Relaxed structures from a DFT study of the etch step CH3F(g) → CH3 (on 2 Ni) + F (on 1 Si) (CH3F breaking its C-F bond) on bare NiSi(010), in the setting Pnma, whose b is the shortest axis

They can include metastable forms and reference structures, such as a clean host or a free molecule. Learned potentials proposed many of the starting structures, and made any amorphous part.

A slab (CFH3Ni40Si40), relaxed in r2SCAN+rVV10 with the first 32 atoms held:
85
Lattice="10.1792 0 0 0 11.0949 0 0 0 22.5" pbc="T T F"
Si 4.181 0.468 6
Si 9.271 0.468 6
Si 1.636 2.305 6
Si 6.726 2.305 6
Ni 5.048 3.819 6
Ni 10.138 3.819 6
Ni 2.503 4.502 6
Ni 7.593 4.502 6
Si 4.181 6.016 6
Si 9.271 6.016 6
Si 1.636 7.853 6
Si 6.726 7.853 6
Ni 5.048 9.367 6
Ni 10.138 9.367 6
Ni 2.503 10.049 6
Ni 7.593 10.049 6
Ni 2.586 1.045 7.674
Ni 7.676 1.045 7.674
Ni 0.041 1.728 7.674
Ni 5.131 1.728 7.674
Si 3.453 3.242 7.674
Si 8.543 3.242 7.674
Si 0.908 5.079 7.674
Si 5.998 5.079 7.674
Ni 2.586 6.593 7.674
Ni 7.676 6.593 7.674
Ni 0.041 7.276 7.674
Ni 5.131 7.276 7.674
Si 3.453 8.79 7.674
Si 8.543 8.79 7.674
Si 0.908 10.626 7.674
Si 5.998 10.626 7.674
Si 4.182 5.849 9.191
Si 9.269 5.845 9.19
Si 1.637 8.025 9.192
Si 6.717 8.021 9.194
Ni 2.472 4.404 9.346
Si 4.159 0.573 9.422
Si 9.26 0.572 9.427
Si 1.621 2.201 9.425
Si 6.71 2.203 9.422
Ni 5.029 3.723 9.367
Ni 10.119 3.72 9.366
Ni 7.561 4.4 9.356
Ni 5.007 9.471 9.368
Ni 10.112 9.472 9.37
Ni 2.482 10.148 9.363
Ni 7.576 10.147 9.36
Ni 2.581 6.608 10.614
Ni 7.669 6.605 10.62
Ni 0.036 7.257 10.617
Ni 5.111 7.268 10.626
Si 0.883 5.154 10.904
Si 5.964 5.164 10.906
Si 3.389 8.724 10.945
Si 8.508 8.705 10.898
Ni 7.634 1.104 11.249
Ni 5.086 1.676 11.243
Si 3.487 3.33 11.162
Si 8.583 3.314 11.166
Si 0.998 10.522 11.201
Si 6.053 10.549 11.156
Ni 2.546 1.112 11.256
Ni 0.005 1.665 11.256
Ni 7.553 4.942 12.51
Ni 2.465 4.957 12.522
Ni 5.022 8.93 12.504
Ni 10.09 8.91 12.503
Si 1.588 2.783 12.618
Si 6.674 2.772 12.618
Ni 4.972 4.197 12.604
Ni 10.06 4.2 12.605
Si 4.271 6.422 12.585
Si 9.347 6.421 12.577
Si 1.69 7.395 12.568
Si 6.809 7.44 12.58
Ni 7.518 9.661 12.609
Si 4.137 11.078 12.571
Si 9.22 11.082 12.585
Ni 2.431 9.617 12.726
F 1.994 9.99 14.924
H 0.887 0.594 15.002
H 2.647 0.78 15.293
C 1.767 0.168 15.484
H 1.604 0.026 16.55

A slab (CFH3Ni40Si40), relaxed in r2SCAN+rVV10 with the first 32 atoms held:
85
Lattice="10.1792 0 0 0 11.0949 0 0 0 22.5" pbc="T T F"
Si 4.181 0.468 6
Si 9.271 0.468 6
Si 1.636 2.305 6
Si 6.726 2.305 6
Ni 5.048 3.819 6
Ni 10.138 3.819 6
Ni 2.503 4.502 6
Ni 7.593 4.502 6
Si 4.181 6.016 6
Si 9.271 6.016 6
Si 1.636 7.853 6
Si 6.726 7.853 6
Ni 5.048 9.367 6
Ni 10.138 9.367 6
Ni 2.503 10.049 6
Ni 7.593 10.049 6
Ni 2.586 1.045 7.674
Ni 7.676 1.045 7.674
Ni 0.041 1.728 7.674
Ni 5.131 1.728 7.674
Si 3.453 3.242 7.674
Si 8.543 3.242 7.674
Si 0.908 5.079 7.674
Si 5.998 5.079 7.674
Ni 2.586 6.593 7.674
Ni 7.676 6.593 7.674
Ni 0.041 7.276 7.674
Ni 5.131 7.276 7.674
Si 3.453 8.79 7.674
Si 8.543 8.79 7.674
Si 0.908 10.626 7.674
Si 5.998 10.626 7.674
Si 4.182 5.847 9.197
Si 9.265 5.853 9.193
Si 1.634 8.026 9.19
Si 6.725 8.016 9.196
Ni 7.56 4.403 9.348
Si 4.17 0.568 9.424
Si 9.252 0.571 9.427
Si 1.615 2.201 9.416
Si 6.711 2.197 9.427
Ni 5.033 3.72 9.361
Ni 10.115 3.722 9.382
Ni 2.474 4.394 9.382
Ni 5.018 9.463 9.352
Ni 10.102 9.468 9.35
Ni 2.484 10.15 9.368
Ni 7.571 10.145 9.367
Ni 2.583 6.614 10.619
Ni 7.67 6.608 10.633
Ni 0.032 7.274 10.622
Ni 5.127 7.26 10.633
Si 0.866 5.183 10.901
Si 5.972 5.153 10.908
Si 3.427 8.714 10.908
Si 8.508 8.719 10.911
Ni 2.54 1.091 11.229
Si 3.526 3.307 11.172
Si 8.557 3.313 11.161
Si 0.935 10.541 11.163
Si 6.036 10.538 11.167
Ni 7.628 1.1 11.262
Ni 5.095 1.659 11.256
Ni 10.163 1.66 11.268
Si 1.563 2.791 12.526
Ni 2.466 4.933 12.48
Ni 7.554 4.942 12.523
Ni 5.006 8.917 12.525
Ni 10.092 8.919 12.526
Si 6.676 2.765 12.648
Ni 4.982 4.204 12.621
Ni 10.044 4.208 12.594
Si 4.258 6.42 12.585
Si 9.343 6.437 12.581
Si 1.717 7.449 12.577
Si 6.807 7.445 12.589
Ni 2.42 9.671 12.604
Ni 7.511 9.668 12.619
Si 4.126 11.086 12.611
Si 9.215 11.091 12.637
F 2.13 1.954 14.804
H 4.095 2.222 15.238
H 3.068 3.692 15.282
C 3.13 2.633 15.534
H 2.93 2.464 16.59

A slab (CFH3Ni40Si40), relaxed in r2SCAN+rVV10 with the first 32 atoms held:
85
Lattice="10.1792 0 0 0 11.0949 0 0 0 22.5" pbc="T T F"
Si 4.181 0.468 6
Si 9.271 0.468 6
Si 1.636 2.305 6
Si 6.726 2.305 6
Ni 5.048 3.819 6
Ni 10.138 3.819 6
Ni 2.503 4.502 6
Ni 7.593 4.502 6
Si 4.181 6.016 6
Si 9.271 6.016 6
Si 1.636 7.853 6
Si 6.726 7.853 6
Ni 5.048 9.367 6
Ni 10.138 9.367 6
Ni 2.503 10.049 6
Ni 7.593 10.049 6
Ni 2.586 1.045 7.674
Ni 7.676 1.045 7.674
Ni 0.041 1.728 7.674
Ni 5.131 1.728 7.674
Si 3.453 3.242 7.674
Si 8.543 3.242 7.674
Si 0.908 5.079 7.674
Si 5.998 5.079 7.674
Ni 2.586 6.593 7.674
Ni 7.676 6.593 7.674
Ni 0.041 7.276 7.674
Ni 5.131 7.276 7.674
Si 3.453 8.79 7.674
Si 8.543 8.79 7.674
Si 0.908 10.626 7.674
Si 5.998 10.626 7.674
Si 4.182 5.849 9.192
Si 9.269 5.844 9.19
Si 1.636 8.024 9.192
Si 6.717 8.022 9.193
Ni 2.473 4.404 9.347
Si 4.159 0.573 9.421
Si 9.26 0.573 9.426
Si 1.621 2.202 9.424
Si 6.711 2.202 9.423
Ni 5.03 3.723 9.368
Ni 10.118 3.719 9.366
Ni 7.561 4.401 9.357
Ni 5.008 9.472 9.369
Ni 10.111 9.471 9.369
Ni 2.483 10.147 9.361
Ni 7.577 10.148 9.361
Ni 2.581 6.606 10.616
Ni 7.669 6.605 10.619
Ni 0.036 7.256 10.617
Ni 5.113 7.268 10.628
Si 0.883 5.151 10.905
Si 5.964 5.164 10.906
Si 3.39 8.722 10.94
Si 8.507 8.704 10.899
Ni 5.087 1.677 11.242
Si 3.485 3.329 11.163
Si 8.584 3.317 11.167
Si 0.99 10.529 11.191
Si 6.057 10.55 11.158
Ni 2.545 1.113 11.254
Ni 7.636 1.106 11.252
Ni 0.004 1.667 11.257
Ni 7.551 4.945 12.511
Ni 2.464 4.954 12.524
Ni 5.019 8.933 12.504
Ni 10.09 8.912 12.499
Si 1.587 2.776 12.629
Si 6.673 2.775 12.616
Ni 4.97 4.199 12.604
Ni 10.062 4.2 12.608
Si 4.268 6.424 12.587
Si 9.346 6.42 12.576
Si 1.689 7.401 12.563
Si 6.806 7.44 12.579
Ni 7.519 9.66 12.612
Si 4.136 11.082 12.566
Si 9.222 11.082 12.59
Ni 2.428 9.627 12.708
F 2.005 10.152 14.89
H 3.558 9.088 15.646
H 1.95 8.297 15.71
C 2.496 9.231 15.84
H 2.321 9.661 16.824
